Relaxed surfaces of CrSeI (P3m1)

Miller indices refer to the conventional cell with roughly a = 3.8 Å, c = 6.3 Å. A slab's termination, or an adsorbate's site, needn't be the most stable one. Unless it was free, the lattice is the bulk crystal's, which may come from another functional.

A (0001) slab (2 Cr, 2 I and 2 Se atoms, net moment 6 μB), relaxed in r2SCAN+rVV10 with the first 3 atoms held:
6
Lattice="3.7602 0 0 -1.8801 3.2564 0 0 0 23.6126" pbc="T T F"
Cr 0 0 8.888
Se 0 2.171 10.159
I 1.88 1.085 13.453
I 1.88 1.085 7.117
Cr 0 0 15.221
Se 0 2.171 16.488

A (11-20) slab (8 Cr, 8 I and 8 Se atoms, net moment 24 μB), relaxed in r2SCAN+rVV10:
24
Lattice="6.5129 0 0 0 6.3134 0 0 0 27.4407" pbc="T T F"
I 4.45 5.045 6.751
Se 2.046 1.355 7.322
Cr 0.049 0.204 7.552
I 1.142 4.497 8.873
Cr 3.266 0.041 8.997
Se 5.351 1.368 9.264
I 4.343 4.487 10.802
Cr 0 6.207 10.942
Se 2.163 1.154 10.97
Se 5.417 1.11 12.822
I 1.081 4.392 12.756
Cr 3.26 6.14 12.778
Se 2.16 1.11 14.618
I 4.337 4.392 14.685
Cr 0.003 6.14 14.663
Se 5.419 1.154 16.47
Cr 3.256 6.207 16.499
I 1.087 4.487 16.638
Se 2.095 1.368 18.177
Cr 0.009 0.041 18.444
I 4.398 4.497 18.568
Cr 3.305 0.204 19.889
Se 5.302 1.355 20.118
I 1.194 5.045 20.69

A (01-13) slab (8 Cr, 8 I and 8 Se atoms, net moment 24 μB), relaxed in r2SCAN+rVV10 with the first 9 atoms held:
24
Lattice="3.7602 0 0 -1.8801 11.6318 0 0 0 28.01" pbc="T T F"
I 1.88 3.61 12.032
Se 0 9.807 12.443
Cr 1.88 8.205 12.921
I 0 6.345 13.8
Se 0 0.91 14.21
Cr 0 10.94 14.689
I 1.88 9.08 15.567
Se 1.88 3.645 15.978
Cr 0 2.043 16.456
Se 1.88 1.879 7.098
I 0 9.955 7.392
Cr 0 0.29 7.496
Se 0 4.434 8.92
Cr 1.88 2.847 9.385
I 0 0.826 10.122
Se 1.88 7.109 10.669
Cr 0 5.514 11.157
I 1.88 0.209 17.347
Se 0 6.312 17.577
Cr 1.88 4.791 18.206
I 0 2.965 19.155
Se 1.88 9.092 19.264
Cr 0 7.614 19.641
I 1.88 5.923 20.87

A (10-13) slab (8 Cr, 8 I and 8 Se atoms, net moment 24 μB), relaxed in r2SCAN+rVV10 with the first 12 atoms held:
24
Lattice="3.7602 0 0 1.8801 11.6318 0 0 0 30.3666" pbc="T T F"
I 3.76 4.082 12.443
Se 3.76 9.367 12.622
Cr 3.76 6.854 12.732
I 1.88 1.347 14.21
Se 1.88 6.632 14.389
Cr 1.88 4.119 14.5
I 1.88 10.243 15.978
Se 3.76 3.897 16.157
Cr 3.76 1.384 16.267
I 3.76 7.508 17.745
Se 1.88 1.162 17.924
Cr 3.76 10.28 18.035
I 3.76 2.172 8.103
I 3.76 9.882 8.875
Cr 1.88 0.932 9.638
I 1.88 6.869 10.609
Cr 1.88 9.63 10.991
Se 3.76 0.455 11.194
Se 1.88 10.147 19.668
Cr 1.88 7.66 19.815
I 1.88 4.772 19.883
Se 3.76 7.748 21.455
Cr 3.76 5.372 21.894
Se 1.88 5.238 23.385
